Relaxed structures from a DFT study of N on Se's site in free-standing monolayer 1T-SnSe2

They can include metastable forms and reference structures, such as a clean host or a free molecule. Learned potentials proposed many of the starting structures, and made any amorphous part.

A slab (NSe71Sn36, charge +2, net moment 1 μB), relaxed in rev-vdW-DF2:
108
Lattice="23.0873 0 0 -11.5437 19.9942 0 0 0 19" pbc="T T F"
Se 2.388 0.861 7.599
Se 19.062 4.549 7.915
Se 3.844 4.406 7.969
Se 11.591 17.803 7.976
Se 5.875 1.042 8.085
Se 9.651 1.085 8.136
Se 13.461 1.106 8.138
Se 17.278 1.12 8.091
Se 21.128 1.157 8.074
Se 7.701 4.424 8.059
Se 11.52 4.437 8.099
Se -0.06 4.471 8.067
Se 15.32 4.459 8.071
Se -1.951 7.81 8.095
Se 1.903 7.77 8.108
Se 5.759 7.773 8.063
Se 9.607 7.779 8.068
Se 13.437 7.792 8.077
Se 17.267 7.831 8.075
Se -3.845 11.114 8.147
Se 3.834 11.108 8.136
Se 7.682 11.118 8.09
Se 11.535 11.114 8.07
Se 15.387 11.128 8.105
Se -5.727 14.414 8.145
Se 13.489 14.437 8.063
Se 5.77 14.457 8.135
Se 9.623 14.457 8.064
Se -7.57 17.694 8.096
Se 7.702 17.8 8.107
Se 0.003 11.101 8.16
Se -1.902 14.425 8.187
Se 1.93 14.438 8.175
Se -3.79 17.735 8.181
Se 0.023 17.759 8.182
Se 3.86 17.775 8.154
N 1.209 1.53 8.783
Sn 20.896 3.491 9.391
Sn 1.989 3.453 9.539
Sn 5.811 3.307 9.634
Sn -9.571 16.629 9.638
Sn 11.492 19.881 9.554
Sn 15.378 0.005 9.742
Sn 19.191 0.023 9.694
Sn 9.623 3.33 9.711
Sn 13.432 3.343 9.718
Sn 17.218 3.358 9.652
Sn -0.044 6.707 9.695
Sn 3.851 6.674 9.652
Sn 7.691 6.665 9.657
Sn 11.519 6.675 9.686
Sn 15.343 6.692 9.676
Sn 19.169 6.738 9.655
Sn 5.771 9.999 9.701
Sn 9.609 10.003 9.676
Sn 13.447 10.009 9.689
Sn 17.289 10.02 9.726
Sn -7.689 13.321 9.72
Sn 7.698 13.333 9.7
Sn 11.544 13.33 9.66
Sn 5.775 16.665 9.747
Sn 9.622 16.659 9.654
Sn -7.498 19.868 9.728
Sn -1.935 10.009 9.751
Sn 1.924 10.001 9.75
Sn -3.826 13.304 9.778
Sn 0.018 13.319 9.785
Sn 3.858 13.328 9.757
Sn -5.699 16.588 9.771
Sn -1.879 16.636 9.796
Sn 1.944 16.655 9.781
Sn -3.757 19.962 9.763
Sn 0.029 19.988 9.767
Se 3.771 2.179 11.144
Se 19.291 2.297 11.207
Se -1.96 5.473 11.208
Se 5.73 5.511 11.236
Se 17.297 5.564 11.249
Se 11.563 15.607 11.239
Se -9.609 18.955 11.158
Se 7.669 2.228 11.309
Se 11.535 2.233 11.342
Se 15.397 2.248 11.321
Se 1.855 5.467 11.274
Se 9.586 5.559 11.287
Se 13.445 5.572 11.298
Se 3.842 8.833 11.309
Se -3.866 8.865 11.328
Se -0.012 8.856 11.343
Se 7.683 8.87 11.28
Se 11.52 8.897 11.287
Se 15.364 8.892 11.302
Se 5.791 12.211 11.327
Se 9.628 12.237 11.281
Se 13.446 12.239 11.293
Se -7.714 15.559 11.321
Se 7.743 15.587 11.307
Se 5.797 18.914 11.337
Se 9.667 18.987 11.277
Se -5.785 12.214 11.353
Se -1.913 12.196 11.383
Se 1.942 12.2 11.372
Se -3.821 15.524 11.401
Se 0.03 15.537 11.4
Se 3.877 15.552 11.369
Se -5.717 18.854 11.39
Se -1.889 18.877 11.394
Se 1.949 18.89 11.375

A slab (NSe71Sn36, charge +1), relaxed in rev-vdW-DF2:
108
Lattice="23.0873 0 0 -11.5437 19.9942 0 0 0 19" pbc="T T F"
Se 2.334 0.872 7.653
Se 19.049 4.553 7.881
Se 5.951 1.07 7.993
Se 21.106 1.146 8.04
Se 3.802 4.388 7.964
Se 7.7 4.431 8.019
Se -0.059 4.474 8.037
Se 15.317 4.458 8.043
Se 5.751 7.765 8.029
Se 9.607 7.781 8.036
Se 13.436 7.795 8.045
Se 17.265 7.833 8.043
Se 11.533 11.117 8.039
Se 13.48 14.442 8.024
Se 9.619 14.464 8.033
Se -7.572 17.637 7.996
Se 11.569 17.84 7.969
Se 9.692 1.082 8.089
Se 13.475 1.104 8.109
Se 17.268 1.118 8.062
Se 11.524 4.439 8.064
Se -1.954 7.813 8.06
Se 1.905 7.77 8.073
Se -3.84 11.105 8.109
Se 0.005 11.097 8.122
Se 3.835 11.105 8.1
Se 7.68 11.118 8.056
Se 15.385 11.128 8.067
Se -5.712 14.392 8.092
Se -1.893 14.417 8.137
Se 1.936 14.434 8.137
Se 5.769 14.454 8.102
Se -3.775 17.73 8.098
Se 0.037 17.757 8.137
Se 3.861 17.773 8.124
Se 7.691 17.792 8.077
N 1.043 1.619 8.737
Sn 20.902 3.483 9.333
Sn -7.555 19.913 9.544
Sn 5.807 3.279 9.581
Sn 1.974 3.406 9.575
Sn 17.221 3.356 9.622
Sn 3.843 6.644 9.617
Sn 7.685 6.654 9.621
Sn 15.343 6.693 9.643
Sn 19.172 6.734 9.621
Sn 9.609 10.003 9.64
Sn 11.548 13.344 9.626
Sn -9.556 16.657 9.587
Sn 9.635 16.677 9.622
Sn 11.506 19.914 9.579
Sn 15.38 0.007 9.713
Sn 19.199 0.032 9.656
Sn 9.62 3.322 9.666
Sn 13.432 3.34 9.687
Sn -0.048 6.684 9.651
Sn 11.517 6.674 9.651
Sn -1.936 10.003 9.711
Sn 1.923 9.986 9.709
Sn 5.769 9.988 9.661
Sn 13.446 10.016 9.653
Sn 17.291 10.023 9.689
Sn -7.687 13.334 9.67
Sn -3.831 13.309 9.729
Sn 0.018 13.316 9.741
Sn 3.86 13.323 9.72
Sn 7.703 13.337 9.665
Sn -5.712 16.609 9.678
Sn -1.884 16.639 9.733
Sn 1.945 16.653 9.742
Sn 5.781 16.668 9.713
Sn -3.772 19.968 9.676
Sn 0.026 19.989 9.728
Se 3.814 2.175 11.118
Se -9.595 18.936 11.121
Se 19.288 2.313 11.17
Se -1.977 5.466 11.169
Se 5.737 5.497 11.192
Se 9.592 5.556 11.247
Se 17.291 5.568 11.215
Se 7.685 8.868 11.24
Se 11.521 8.898 11.249
Se 9.63 12.236 11.243
Se 11.575 15.61 11.198
Se -5.769 18.883 11.248
Se 7.688 2.222 11.255
Se 11.539 2.237 11.306
Se 15.397 2.252 11.291
Se 1.845 5.477 11.256
Se 13.444 5.574 11.262
Se -0.016 8.848 11.298
Se 3.843 8.823 11.267
Se -3.87 8.865 11.291
Se 15.362 8.896 11.264
Se -5.786 12.213 11.308
Se -1.918 12.198 11.336
Se 1.941 12.191 11.328
Se 5.793 12.206 11.286
Se 13.452 12.241 11.251
Se -3.829 15.542 11.327
Se 0.027 15.535 11.347
Se 3.88 15.549 11.33
Se -7.699 15.557 11.259
Se 7.748 15.587 11.271
Se -1.907 18.873 11.326
Se 1.944 18.889 11.337
Se 5.797 18.916 11.302
Se 9.647 18.991 11.26

A slab (NSe71Sn36, net moment 1 μB), relaxed in rev-vdW-DF2:
108
Lattice="23.0873 0 0 -11.5437 19.9942 0 0 0 19" pbc="T T F"
Se 1.994 1.07 7.787
Se 21.093 1.07 7.788
Se 0 4.524 7.787
Se 5.803 1.112 7.946
Se 17.285 1.111 7.947
Se 3.848 4.443 7.916
Se 19.24 4.443 7.916
Se -1.94 7.802 7.946
Se 1.94 7.802 7.947
Se -7.681 17.746 7.946
Se 7.681 17.746 7.947
Se 11.543 17.773 7.916
Se 9.627 1.112 8.005
Se 13.461 1.112 8.005
Se 7.697 4.444 7.986
Se 11.544 4.442 8.008
Se 15.39 4.444 7.986
Se 5.774 7.777 7.987
Se 9.621 7.777 8.005
Se 13.466 7.776 8.005
Se 17.314 7.777 7.986
Se -3.852 11.113 8.005
Se 0 11.117 7.997
Se 3.852 11.113 8.006
Se 7.695 11.109 8.01
Se 11.543 11.107 8.005
Se 15.393 11.109 8.008
Se -5.769 14.434 8.005
Se -1.923 14.44 8.014
Se 1.924 14.44 8.015
Se 5.769 14.434 8.007
Se 9.62 14.438 7.987
Se 13.467 14.438 7.986
Se -3.839 17.768 7.996
Se 0 17.772 8.014
Se 3.84 17.768 7.997
Sn 0.001 0.107 9.409
Sn -1.831 3.279 9.409
Sn 1.831 3.279 9.408
Sn 3.848 0 9.49
Sn 19.24 0 9.492
Sn 5.735 3.332 9.547
Sn 17.352 3.332 9.547
Sn -3.829 6.633 9.547
Sn 3.829 6.633 9.548
Sn 0 6.665 9.491
Sn -9.638 16.694 9.547
Sn 9.638 16.694 9.548
Sn 7.693 0.001 9.588
Sn 11.544 0.002 9.612
Sn 15.395 0.001 9.589
Sn 9.609 3.334 9.602
Sn 13.478 3.334 9.602
Sn 7.687 6.66 9.59
Sn 11.544 6.664 9.605
Sn 15.4 6.66 9.589
Sn -5.768 9.987 9.602
Sn -1.924 9.994 9.588
Sn 1.924 9.994 9.589
Sn 5.768 9.987 9.603
Sn 9.619 9.998 9.606
Sn 13.469 9.998 9.605
Sn -7.702 13.338 9.602
Sn -3.85 13.329 9.612
Sn 0 13.328 9.612
Sn 3.85 13.328 9.614
Sn 7.703 13.338 9.603
Sn 11.544 13.34 9.59
Sn -5.774 16.664 9.588
Sn -1.925 16.663 9.611
Sn 1.925 16.663 9.612
Sn 5.775 16.664 9.59
N 0 2.222 10.098
Se 3.728 2.21 11.079
Se 19.359 2.21 11.08
Se -1.854 5.457 11.079
Se 1.854 5.456 11.079
Se -9.669 18.993 11.079
Se 9.67 18.993 11.08
Se 7.649 2.227 11.178
Se 11.544 2.226 11.206
Se 15.439 2.227 11.178
Se 5.741 5.536 11.166
Se 17.346 5.536 11.165
Se 9.609 5.553 11.2
Se 13.478 5.553 11.2
Se -3.829 8.843 11.178
Se 0 8.849 11.158
Se 3.828 8.842 11.18
Se 7.69 8.877 11.201
Se 11.544 8.886 11.207
Se 15.398 8.878 11.2
Se -5.775 12.217 11.206
Se -1.924 12.207 11.205
Se 1.924 12.207 11.206
Se 5.776 12.216 11.207
Se 9.625 12.228 11.201
Se 13.463 12.228 11.2
Se -7.724 15.59 11.178
Se -3.858 15.557 11.205
Se 0 15.551 11.213
Se 3.858 15.557 11.206
Se 7.724 15.59 11.18
Se 11.544 15.587 11.166
Se -5.804 18.902 11.157
Se -1.934 18.89 11.205
Se 1.934 18.89 11.206
Se 5.804 18.902 11.159

A slab (NSe71Sn36, charge -1), relaxed in rev-vdW-DF2:
108
Lattice="23.0873 0 0 -11.5437 19.9942 0 0 0 19" pbc="T T F"
Se 21.059 1.05 7.775
Se 2.029 1.05 7.775
Se 0 4.564 7.774
Se 5.814 1.106 7.961
Se 9.629 1.109 8.024
Se 13.458 1.109 8.023
Se 17.274 1.106 7.96
Se 3.81 4.421 7.958
Se 7.688 4.441 8.008
Se 11.543 4.439 8.028
Se 15.398 4.441 8.007
Se 19.278 4.421 7.958
Se -1.941 7.814 7.96
Se 1.941 7.814 7.96
Se 5.767 7.771 8.008
Se 9.618 7.774 8.024
Se 13.469 7.774 8.024
Se 17.321 7.771 8.007
Se -3.851 11.117 8.023
Se 0 11.121 8.014
Se 3.851 11.117 8.023
Se 7.692 11.11 8.028
Se 11.544 11.11 8.024
Se 15.395 11.11 8.028
Se -5.766 14.433 8.024
Se -1.923 14.441 8.033
Se 1.923 14.441 8.033
Se 5.766 14.433 8.024
Se 9.622 14.447 8.008
Se 13.466 14.447 8.008
Se -7.671 17.739 7.961
Se 7.671 17.738 7.961
Se -3.836 17.766 8.014
Se 0 17.772 8.033
Se 3.836 17.766 8.014
Se 11.544 17.817 7.958
Sn 3.829 0.011 9.495
Sn 19.258 0.011 9.495
Sn 0 0.232 9.461
Sn -1.723 3.217 9.462
Sn 1.722 3.218 9.46
Sn 0 6.644 9.494
Sn 7.684 0.006 9.606
Sn 11.544 0.005 9.63
Sn 15.404 0.006 9.605
Sn 5.699 3.325 9.566
Sn 9.6 3.333 9.618
Sn 13.487 3.333 9.617
Sn 17.387 3.326 9.565
Sn -3.807 6.605 9.564
Sn 3.807 6.606 9.566
Sn 7.676 6.653 9.607
Sn 11.544 6.662 9.619
Sn 15.412 6.653 9.607
Sn -5.763 9.98 9.617
Sn -1.923 9.984 9.605
Sn 1.923 9.984 9.605
Sn 5.763 9.98 9.618
Sn 9.617 9.999 9.619
Sn 13.47 9.999 9.619
Sn -7.706 13.346 9.618
Sn -3.852 13.327 9.63
Sn 0 13.324 9.628
Sn 3.852 13.327 9.63
Sn 7.706 13.346 9.618
Sn 11.543 13.353 9.608
Sn -9.65 16.727 9.565
Sn -5.783 16.67 9.605
Sn -1.929 16.665 9.628
Sn 1.929 16.665 9.628
Sn 5.783 16.669 9.605
Sn 9.65 16.728 9.566
N 0 2.222 10.258
Se 3.729 2.203 11.098
Se 19.357 2.204 11.097
Se -1.849 5.461 11.097
Se 1.849 5.461 11.097
Se -9.663 18.995 11.098
Se 9.663 18.995 11.098
Se 7.646 2.231 11.193
Se 11.544 2.229 11.22
Se 15.442 2.231 11.192
Se 5.742 5.537 11.186
Se 17.346 5.536 11.185
Se 9.61 5.555 11.214
Se 13.478 5.555 11.214
Se -3.831 8.838 11.192
Se 0 8.846 11.167
Se 3.831 8.839 11.192
Se 7.691 8.877 11.214
Se 11.544 8.886 11.219
Se 15.396 8.878 11.214
Se -5.779 12.215 11.22
Se -1.926 12.206 11.219
Se 1.926 12.206 11.22
Se 5.779 12.215 11.22
Se 9.625 12.226 11.214
Se 13.462 12.227 11.214
Se -7.729 15.589 11.193
Se -3.86 15.556 11.22
Se 0 15.551 11.226
Se 3.86 15.556 11.22
Se 7.729 15.589 11.193
Se 11.544 15.586 11.186
Se -5.807 18.904 11.168
Se -1.934 18.891 11.22
Se 1.934 18.891 11.219
Se 5.807 18.904 11.167
